Relaxed structures from a DFT study of a 4-layer stack of MoSe2 in AbA CaC AbA BaB stacking; sites lettered from the bottom, anions in capitals

They can include metastable forms, forms that only their symmetry keeps from distorting, and reference structures, such as a clean host or a free molecule. Many lattices were held, and may come from another functional.

A free-standing sheet (4 Mo and 8 Se atoms), relaxed in r2SCAN+rVV10:
12
Lattice="2.8598 -1.6511 0 2.8598 1.6511 0 0 0 37" pbc="T T F"
Se 0 0 6.975
Mo 1.907 0 8.636
Se 0 0 10.298
Se 3.813 0 13.553
Mo 0 0 15.214
Se 3.813 0 16.876
Se 0 0 20.124
Mo 1.907 0 21.784
Se 0 0 23.446
Se 1.907 0 26.703
Mo 0 0 28.365
Se 1.907 0 30.026

A free-standing sheet (4 Mo and 8 Se atoms), relaxed in rev-vdW-DF2:
12
Lattice="2.8525 -1.6469 0 2.8525 1.6469 0 0 0 38" pbc="T T F"
Se 0 0 7.547
Mo 1.902 0 9.225
Se 0 0 10.905
Se 3.803 0 14.06
Mo 0 0 15.74
Se 3.803 0 17.42
Se 0 0 20.576
Mo 1.902 0 22.255
Se 0 0 23.937
Se 1.902 0 27.098
Mo 0 0 28.779
Se 1.902 0 30.457

A free-standing sheet (4 Mo and 8 Se atoms), relaxed in optB86b-vdW:
12
Lattice="2.8502 -1.6456 0 2.8502 1.6456 0 0 0 38" pbc="T T F"
Se 0 0 7.526
Mo 1.9 0 9.205
Se 0 0 10.885
Se 3.8 0 14.053
Mo 0 0 15.733
Se 3.8 0 17.414
Se 0 0 20.583
Mo 1.9 0 22.263
Se 0 0 23.945
Se 1.9 0 27.117
Mo 0 0 28.799
Se 1.9 0 30.477

A free-standing sheet (4 Mo and 8 Se atoms), relaxed in LDA:
12
Lattice="2.8095 -1.6221 0 2.8095 1.6221 0 0 0 37" pbc="T T F"
Se 0 0 7.277
Mo 1.873 0 8.94
Se 0 0 10.603
Se 3.746 0 13.647
Mo 0 0 15.311
Se 3.746 0 16.975
Se 0 0 20.023
Mo 1.873 0 21.686
Se 0 0 23.352
Se 1.873 0 26.398
Mo 0 0 28.063
Se 1.873 0 29.725
